Relaxed structures from a DFT study of C on Si's site next to S on Si's site in Si (Fd-3m)

They can include metastable forms, forms that only their symmetry keeps from distorting, and reference structures, such as a clean host or a free molecule. Many lattices were held, and may come from another functional. Learned potentials proposed many of the starting structures, and made any amorphous part.

A supercell with the defect (1 C, 1 S and 214 Si atoms, charge +1, net moment 1 μB), relaxed in r2SCAN:
216
Lattice="16.3327 0 0 0 0 16.3327 0 -16.3327 0" pbc="T T T"
Si 0.675 -15.65 0.682
Si 6.102 -15.657 0.671
Si 11.558 -15.65 0.696
Si 3.396 -12.939 0.677
Si 8.841 -12.932 0.688
Si 14.286 -12.921 0.697
Si 0.68 -10.212 0.678
Si 6.125 -10.21 0.679
Si 11.57 -10.203 0.686
Si 3.407 -7.492 0.666
Si 8.851 -7.485 0.676
Si 14.297 -7.464 0.669
Si 0.681 -4.761 0.673
Si 6.134 -4.764 0.665
Si 11.578 -4.758 0.672
Si 3.401 -2.039 0.674
Si 8.851 -2.04 0.675
Si 14.289 -2.037 0.68
Si 4.756 -14.294 2.045
Si 15.65 -14.292 2.049
Si 2.036 -11.584 2.046
Si 7.483 -11.57 2.045
Si 4.764 -8.851 2.036
Si 15.649 -8.851 2.037
Si 10.208 -8.845 2.043
Si 2.044 -6.134 2.023
Si 7.492 -6.124 2.034
Si 12.934 -6.116 2.041
Si 4.775 -3.402 2.023
Si 10.223 -3.398 2.041
Si 15.653 -3.401 2.036
Si 2.042 -0.678 2.037
Si 7.491 -0.678 2.036
Si 12.93 -0.681 2.047
Si 10.202 -14.29 2.058
Si 12.926 -11.565 2.059
Si 3.397 -15.659 3.41
Si 8.858 -15.662 3.425
Si 14.289 -15.653 3.409
Si 0.677 -12.949 3.427
Si 6.127 -12.939 3.404
Si 11.571 -12.937 3.421
Si 3.407 -10.223 3.397
Si 8.851 -10.213 3.404
Si 14.297 -10.221 3.425
Si 0.691 -7.499 3.39
Si 6.135 -7.495 3.393
Si 11.578 -7.489 3.401
Si 3.423 -4.782 3.373
Si 8.863 -4.768 3.394
Si 14.299 -4.758 3.407
Si 6.138 -2.051 3.391
Si 0.685 -2.045 3.395
Si 11.588 -2.043 3.423
Si 15.655 -6.142 4.747
Si 2.062 -3.421 4.722
Si 4.781 -0.682 4.748
Si 2.039 -14.317 4.798
Si 7.485 -14.297 4.773
Si 12.936 -14.3 4.787
Si 4.766 -11.581 4.765
Si 10.208 -11.572 4.773
Si 15.648 -11.604 4.803
Si 2.045 -8.866 4.754
Si 7.492 -8.853 4.763
Si 12.934 -8.848 4.772
Si 4.777 -6.136 4.752
Si 10.222 -6.127 4.761
Si 7.506 -3.405 4.752
Si 12.959 -3.4 4.796
Si 10.244 -0.681 4.8
Si 15.658 -0.684 4.76
Si 6.119 -15.659 6.133
Si 3.397 -12.936 6.134
Si 8.853 -12.944 6.133
Si 0.68 -10.216 6.129
Si 6.134 -10.224 6.124
Si 11.579 -10.218 6.132
Si 3.423 -7.517 6.106
Si 8.863 -7.495 6.12
Si 14.299 -7.482 6.131
Si 0.736 -4.809 6.08
Si 6.155 -4.783 6.106
Si 11.575 -4.76 6.13
Si 3.446 -2.094 6.082
Si 8.854 -2.043 6.127
Si 0.655 -15.688 6.172
Si 11.629 -15.666 6.189
Si 14.3 -12.992 6.189
Si 14.33 -2.016 6.171
Si 15.721 -3.458 7.433
Si 2.095 -0.746 7.434
Si 4.732 -14.318 7.493
Si 10.219 -14.3 7.497
Si 2.039 -11.571 7.491
Si 7.483 -11.587 7.493
Si 12.936 -11.583 7.498
Si 4.775 -8.866 7.485
Si 15.652 -8.852 7.488
Si 10.224 -8.847 7.489
Si 2.062 -6.168 7.465
Si 7.506 -6.136 7.483
Si 12.958 -6.093 7.488
Si 4.805 -3.421 7.466
Si 10.211 -3.401 7.487
Si 7.491 -0.682 7.486
Si 15.643 -14.375 7.608
Si 13.014 -0.674 7.609
S 0.805 -2.167 8.722
Si 8.851 -10.214 8.849
Si 0.684 -7.493 8.844
Si 6.138 -7.498 8.838
Si 11.587 -7.467 8.848
Si 3.446 -4.808 8.792
Si 8.854 -4.762 8.846
Si 6.131 -2.045 8.843
Si 3.356 -15.687 8.876
Si 8.845 -15.652 8.852
Si 0.674 -12.928 8.853
Si 6.102 -12.949 8.855
Si 11.57 -12.936 8.857
Si 3.401 -10.215 8.85
Si 14.289 -10.209 8.852
Si 14.327 -4.719 8.874
Si 11.565 -2.038 8.851
Si 14.399 -15.762 9.138
Si 2.094 -3.457 10.14
Si 1.92 -14.372 10.219
Si 7.48 -14.292 10.211
Si 4.725 -11.603 10.216
Si 10.207 -11.572 10.219
Si 15.643 -11.569 10.218
Si 2.041 -8.85 10.21
Si 7.49 -8.852 10.211
Si 12.93 -8.842 10.208
Si 4.781 -6.14 10.206
Si 10.243 -6.088 10.208
Si 15.656 -6.129 10.205
Si 7.49 -3.402 10.206
Si 13.013 -3.28 10.216
Si 4.768 -0.683 10.204
Si 10.206 -0.673 10.215
Si 12.917 -14.28 10.251
C 15.29 -0.316 10.572
Si 0.389 -15.76 11.462
Si 0.652 -4.717 11.534
Si 3.355 -2.014 11.531
Si 14.399 -1.75 11.459
Si 6.116 -15.649 11.572
Si 11.539 -15.629 11.593
Si 3.337 -12.989 11.564
Si 8.829 -12.92 11.575
Si 14.265 -12.902 11.594
Si 0.674 -10.207 11.572
Si 6.101 -10.217 11.566
Si 11.557 -10.193 11.573
Si 3.395 -7.477 11.563
Si 8.856 -7.463 11.561
Si 14.287 -7.481 11.57
Si 6.117 -4.755 11.562
Si 11.628 -4.701 11.556
Si 8.844 -2.037 11.569
Si 15.643 -3.279 12.846
Si 1.919 -0.671 12.847
Si 4.741 -14.295 12.926
Si 10.18 -14.273 12.948
Si 15.608 -14.278 12.943
Si 2.03 -11.577 12.927
Si 7.468 -11.561 12.935
Si 12.91 -11.542 12.949
Si 4.754 -8.841 12.927
Si 10.201 -8.829 12.931
Si 15.649 -8.84 12.929
Si 2.037 -6.089 12.904
Si 7.483 -6.114 12.924
Si 12.936 -6.102 12.921
Si 4.73 -3.394 12.902
Si 10.218 -3.391 12.921
Si 7.48 -0.677 12.928
Si 12.916 -0.638 12.942
Si 3.337 -15.659 14.232
Si 14.3 -4.7 14.23
Si 8.83 -15.647 14.301
Si 14.265 -15.629 14.319
Si 0.669 -12.932 14.291
Si 6.106 -12.93 14.291
Si 11.556 -12.92 14.303
Si 3.396 -10.212 14.284
Si 8.841 -10.201 14.29
Si 14.286 -10.192 14.301
Si 0.676 -7.463 14.273
Si 6.126 -7.484 14.283
Si 11.571 -7.469 14.286
Si 3.397 -4.755 14.285
Si 8.852 -4.756 14.279
Si 0.674 -2.036 14.294
Si 6.102 -2.034 14.272
Si 11.57 -2.033 14.287
Si 2.03 -14.294 15.643
Si 2.035 -8.841 15.637
Si 4.765 -6.122 15.64
Si 10.207 -6.115 15.649
Si 15.648 -6.085 15.617
Si 2.039 -3.397 15.649
Si 7.482 -3.393 15.633
Si 12.935 -3.391 15.639
Si 4.725 -0.673 15.617
Si 10.207 -0.67 15.65
Si 7.469 -14.286 15.658
Si 12.911 -14.273 15.68
Si 4.755 -11.566 15.654
Si 10.198 -11.56 15.661
Si 15.641 -11.568 15.653
Si 7.483 -8.843 15.651
Si 12.926 -8.83 15.657
Si 15.643 -0.67 15.652

A supercell with the defect (1 C, 1 S and 62 Si atoms, charge +1, net moment 1 μB), relaxed in r2SCAN:
64
Lattice="10.8884 0 0 0 0 10.8885 0 -10.8885 0" pbc="T T T"
Si 5.841 -10.314 0.576
Si 8.802 -2.018 0.643
Si 3.515 -1.76 0.568
Si 0.645 -10.187 0.705
Si 3.371 -7.457 0.712
Si 8.793 -7.517 0.671
Si 0.71 -4.711 0.665
Si 6.091 -4.728 0.655
Si 7.473 -6.109 2.019
Si 10.19 -3.385 2.015
Si 4.757 -3.287 1.967
Si 7.375 -0.673 1.962
Si 2.032 -0.639 2.049
Si 4.719 -8.838 2.052
Si 10.171 -8.83 2.055
Si 2.024 -6.08 2.059
Si 3.376 -10.186 3.435
Si 8.797 -10.226 3.365
Si 0.675 -7.481 3.407
Si 6.12 -7.498 3.397
Si 8.86 -4.776 3.376
Si 3.418 -4.711 3.372
Si 0.69 -2.042 3.391
Si 6.125 -2.041 3.402
Si 7.503 -3.415 4.726
Si 10.225 -0.667 4.746
Si 7.48 -8.873 4.772
Si 2.027 -8.83 4.8
Si 4.751 -6.135 4.751
Si 10.212 -6.126 4.761
Si 2.068 -3.386 4.779
Si 4.762 -0.675 4.76
Si 8.864 -7.519 6.109
Si 0.71 -4.777 6.112
Si 6.178 -4.81 6.081
Si 8.891 -2.086 6.081
Si 0.719 -10.228 6.174
Si 6.096 -10.236 6.165
Si 3.415 -7.519 6.177
Si 3.44 -2.018 6.168
Si 4.827 -3.464 7.436
Si 7.538 -0.736 7.433
Si 10.201 -8.874 7.493
Si 7.504 -6.169 7.468
Si 2.067 -6.111 7.498
Si 10.247 -3.416 7.469
Si 4.75 -8.917 7.593
Si 2.122 -0.673 7.596
S 6.249 -2.167 8.722
Si 8.891 -4.811 8.795
Si 0.681 -2.041 8.847
Si 8.806 -10.236 8.877
Si 0.688 -7.499 8.852
Si 6.122 -7.489 8.85
Si 3.43 -4.729 8.881
Si 3.508 -10.315 9.131
Si 7.534 -3.464 10.144
Si 7.378 -8.916 10.224
Si 4.756 -6.133 10.217
Si 10.221 -6.136 10.221
Si 2.116 -3.288 10.215
Si 10.21 -0.676 10.208
Si 2.032 -8.84 10.253
C 4.41 -0.315 10.562

A supercell with the defect (1 C, 1 S and 62 Si atoms, charge +1, net moment 1 μB), relaxed in HSE06:
64
Lattice="10.8884 0 0 0 0 10.8885 0 -10.8885 0" pbc="T T T"
Si 5.84 -10.311 0.581
Si 8.802 -2.017 0.643
Si 3.512 -1.759 0.571
Si 0.643 -10.185 0.706
Si 3.37 -7.456 0.713
Si 8.792 -7.517 0.67
Si 0.71 -4.71 0.665
Si 6.091 -4.728 0.654
Si 7.473 -6.108 2.018
Si 10.191 -3.385 2.014
Si 4.757 -3.287 1.967
Si 7.374 -0.673 1.962
Si 2.032 -0.637 2.049
Si 4.718 -8.836 2.053
Si 10.17 -8.829 2.056
Si 2.023 -6.08 2.059
Si 3.375 -10.185 3.437
Si 8.796 -10.227 3.365
Si 0.675 -7.481 3.408
Si 6.121 -7.497 3.397
Si 8.861 -4.777 3.375
Si 3.418 -4.71 3.372
Si 0.69 -2.041 3.391
Si 6.124 -2.041 3.403
Si 7.504 -3.416 4.724
Si 10.226 -0.667 4.746
Si 7.478 -8.874 4.772
Si 2.027 -8.829 4.801
Si 4.752 -6.135 4.751
Si 10.212 -6.126 4.761
Si 2.069 -3.385 4.778
Si 4.762 -0.674 4.759
Si 8.864 -7.521 6.109
Si 0.711 -4.778 6.112
Si 6.18 -4.812 6.08
Si 8.893 -2.088 6.08
Si 0.719 -10.228 6.175
Si 6.095 -10.237 6.166
Si 3.415 -7.52 6.178
Si 3.44 -2.017 6.168
Si 4.83 -3.464 7.435
Si 7.539 -0.741 7.432
Si 10.201 -8.875 7.494
Si 7.505 -6.171 7.467
Si 2.068 -6.111 7.498
Si 10.249 -3.417 7.468
Si 4.749 -8.918 7.594
Si 2.122 -0.674 7.597
S 6.254 -2.173 8.716
Si 8.892 -4.812 8.793
Si 0.681 -2.041 8.847
Si 8.805 -10.237 8.877
Si 0.688 -7.499 8.852
Si 6.121 -7.489 8.851
Si 3.43 -4.728 8.881
Si 3.504 -10.312 9.132
Si 7.535 -3.464 10.141
Si 7.378 -8.917 10.224
Si 4.756 -6.133 10.217
Si 10.222 -6.136 10.221
Si 2.116 -3.287 10.215
Si 10.211 -0.676 10.208
Si 2.031 -8.838 10.254
C 4.408 -0.312 10.566

A supercell with the defect (1 C, 1 S and 62 Si atoms, charge +1, net moment 1 μB), relaxed in PBEsol:
64
Lattice="10.8884 0 0 0 0 10.8885 0 -10.8885 0" pbc="T T T"
Si 5.826 -10.323 0.564
Si 8.799 -2.017 0.637
Si 3.527 -1.739 0.556
Si 0.646 -10.189 0.703
Si 3.371 -7.46 0.711
Si 8.789 -7.517 0.67
Si 0.713 -4.705 0.661
Si 6.089 -4.726 0.653
Si 7.469 -6.106 2.02
Si 10.186 -3.382 2.012
Si 4.75 -3.278 1.96
Si 7.371 -0.666 1.954
Si 4.722 -8.839 2.053
Si 10.167 -8.829 2.056
Si 2.021 -6.075 2.061
Si 2.028 -0.642 2.053
Si 3.38 -10.189 3.434
Si 8.795 -10.231 3.362
Si 0.679 -7.484 3.403
Si 6.12 -7.5 3.4
Si 8.864 -4.778 3.372
Si 3.422 -4.705 3.369
Si 0.689 -2.046 3.394
Si 6.129 -2.042 3.397
Si 7.505 -3.416 4.723
Si 10.223 -0.666 4.748
Si 7.479 -8.877 4.776
Si 2.027 -8.829 4.803
Si 4.747 -6.134 4.751
Si 10.213 -6.127 4.76
Si 2.071 -3.384 4.785
Si 4.766 -0.676 4.759
Si 8.867 -7.522 6.107
Si 0.713 -4.78 6.11
Si 6.18 -4.813 6.077
Si 8.89 -2.087 6.082
Si 0.722 -10.232 6.176
Si 6.093 -10.238 6.171
Si 3.416 -7.519 6.181
Si 3.445 -2.018 6.171
Si 4.835 -3.466 7.438
Si 7.531 -0.744 7.441
Si 10.198 -8.878 7.493
Si 7.506 -6.171 7.467
Si 2.066 -6.109 7.503
Si 10.249 -3.417 7.467
Si 4.74 -8.92 7.599
Si 2.131 -0.666 7.6
S 6.237 -2.164 8.735
Si 6.123 -7.491 8.849
Si 8.896 -4.814 8.793
Si 0.686 -2.041 8.842
Si 8.8 -10.237 8.879
Si 0.686 -7.502 8.852
Si 3.431 -4.725 8.883
Si 3.52 -10.324 9.145
Si 7.534 -3.466 10.137
Si 7.373 -8.919 10.233
Si 4.755 -6.136 10.217
Si 10.221 -6.136 10.225
Si 2.122 -3.277 10.222
Si 10.211 -0.677 10.204
Si 2.031 -8.841 10.251
C 4.409 -0.305 10.564

A supercell with the defect (1 C, 1 S and 62 Si atoms, charge +1, net moment 1 μB), relaxed in RPBE:
64
Lattice="10.8884 0 0 0 0 10.8885 0 -10.8885 0" pbc="T T T"
Si 5.836 -10.319 0.571
Si 8.801 -2.017 0.641
Si 3.519 -1.752 0.563
Si 0.645 -10.188 0.704
Si 3.371 -7.458 0.711
Si 8.79 -7.517 0.67
Si 0.711 -4.708 0.662
Si 6.089 -4.727 0.655
Si 7.47 -6.107 2.019
Si 10.188 -3.384 2.013
Si 4.752 -3.283 1.964
Si 7.374 -0.668 1.958
Si 4.721 -8.838 2.053
Si 10.168 -8.829 2.056
Si 2.023 -6.077 2.06
Si 2.029 -0.641 2.053
Si 3.378 -10.187 3.435
Si 8.796 -10.229 3.364
Si 0.678 -7.483 3.404
Si 6.121 -7.498 3.398
Si 8.862 -4.777 3.373
Si 3.421 -4.708 3.371
Si 0.689 -2.045 3.394
Si 6.127 -2.041 3.399
Si 7.504 -3.416 4.724
Si 10.224 -0.666 4.747
Si 7.479 -8.875 4.774
Si 2.027 -8.83 4.802
Si 4.748 -6.135 4.751
Si 10.213 -6.127 4.76
Si 2.07 -3.385 4.782
Si 4.764 -0.675 4.759
Si 8.866 -7.52 6.108
Si 0.712 -4.779 6.11
Si 6.179 -4.812 6.078
Si 8.891 -2.087 6.081
Si 0.72 -10.23 6.175
Si 6.094 -10.235 6.167
Si 3.417 -7.519 6.179
Si 3.442 -2.017 6.169
Si 4.829 -3.466 7.436
Si 7.536 -0.738 7.435
Si 10.199 -8.876 7.494
Si 7.504 -6.171 7.468
Si 2.067 -6.109 7.501
Si 10.249 -3.417 7.468
Si 4.744 -8.919 7.596
Si 2.126 -0.669 7.597
S 6.239 -2.16 8.732
Si 6.122 -7.49 8.85
Si 8.894 -4.813 8.794
Si 0.684 -2.041 8.844
Si 8.803 -10.235 8.878
Si 0.687 -7.5 8.852
Si 3.43 -4.727 8.883
Si 3.513 -10.319 9.136
Si 7.535 -3.467 10.142
Si 7.376 -8.918 10.229
Si 4.755 -6.135 10.217
Si 10.221 -6.137 10.224
Si 2.118 -3.284 10.22
Si 10.211 -0.677 10.206
Si 2.03 -8.84 10.251
C 4.412 -0.315 10.56
